Relaxed point defects in RhCo3Sn4 (P-62m)

Each is one defect in a periodic cell, named by the atoms that it adds and removes. Nearby atoms may have rearranged, and its site needn't be the most stable one. Unless it was free, the lattice is the bulk crystal's, which may come from another functional.

One Sn vacancy (Co36Rh12Sn47), relaxed in r2SCAN:
95
Lattice="-10.6742 0 0 5.3371 9.2442 0 0 0 -17.3247" pbc="T T T"
Sn 0 0 -17.272
Co -4.072 2.32 -17.31
Rh -1.323 2.321 -17.311
Co -6.629 2.366 -17.31
Co 1.386 2.425 -17.314
Co -5.31 4.558 -17.31
Sn -2.658 4.617 -17.278
Sn 2.668 4.634 -17.278
Co 0.017 4.778 -17.313
Co -3.93 6.831 -17.314
Co -1.208 6.841 -17.313
Co 1.191 6.87 -17.313
Rh 3.989 6.938 -17.311
Rh -2.666 9.23 -17.311
Sn -0.01 9.238 -17.278
Co 2.544 9.232 -17.314
Sn -2.718 1.503 -15.159
Sn -8.014 1.603 -15.159
Sn -5.337 3.081 -15.159
Sn 0.061 3.309 -15.159
Sn -5.279 6.139 -15.159
Sn -2.502 7.537 -15.159
Sn 2.442 7.642 -15.159
Sn 0 0 -13.047
Co -4.072 2.32 -13.008
Rh -1.323 2.321 -13.008
Co -6.629 2.366 -13.008
Co 1.386 2.425 -13.004
Co -5.311 4.558 -13.008
Sn -2.659 4.617 -13.04
Sn 2.668 4.634 -13.04
Co 0.016 4.778 -13.005
Co -3.93 6.831 -13.004
Co -1.208 6.841 -13.005
Co 1.191 6.87 -13.005
Rh 3.989 6.938 -13.008
Rh -2.666 9.23 -13.008
Sn -0.01 9.238 -13.04
Co 2.544 9.232 -13.004
Sn -2.739 1.528 -10.841
Sn -7.981 1.608 -10.841
Sn -5.337 3.081 -10.842
Sn 0.049 3.123 -10.825
Sn -5.291 6.108 -10.841
Sn 0 6.163 -10.781
Sn -2.657 7.64 -10.825
Sn 2.608 7.725 -10.825
Rh -8.01 0.004 -8.659
Sn -5.345 -0.001 -8.664
Co -2.786 0.003 -8.664
Sn 0 0 -8.659
Co -4.075 2.323 -8.673
Rh -1.335 2.305 -8.659
Co -9.279 2.411 -8.664
Co -6.625 2.368 -8.673
Co -5.311 4.553 -8.673
Sn -2.664 4.616 -8.664
Sn 2.672 4.629 -8.664
Co 0.024 4.686 -8.659
Co -3.947 6.83 -8.664
Rh -6.666 6.935 -8.659
Co -1.291 6.88 -8.659
Co 1.267 6.922 -8.659
Sn -2.752 1.526 -6.497
Sn -7.976 1.621 -6.497
Sn -5.337 3.081 -6.497
Sn 0.05 3.134 -6.497
Sn -5.283 6.098 -6.497
Sn 0 6.163 -6.497
Sn -2.648 7.634 -6.497
Sn 2.598 7.72 -6.497
Rh -8.01 0.004 -4.334
Sn -5.345 -0.001 -4.33
Co -2.786 0.003 -4.329
Sn 0 0 -4.334
Co -4.076 2.323 -4.321
Rh -1.335 2.305 -4.334
Co -9.279 2.411 -4.329
Co -6.625 2.368 -4.321
Co -5.311 4.553 -4.321
Sn -2.664 4.616 -4.33
Sn 2.672 4.629 -4.33
Co 0.024 4.686 -4.335
Co -3.947 6.83 -4.329
Rh -6.666 6.935 -4.334
Co -1.291 6.88 -4.335
Co 1.267 6.922 -4.335
Sn -2.739 1.528 -2.152
Sn -7.981 1.608 -2.152
Sn -5.337 3.081 -2.152
Sn 0.049 3.123 -2.169
Sn -5.291 6.108 -2.152
Sn 0 6.163 -2.213
Sn -2.657 7.64 -2.169
Sn 2.608 7.725 -2.169
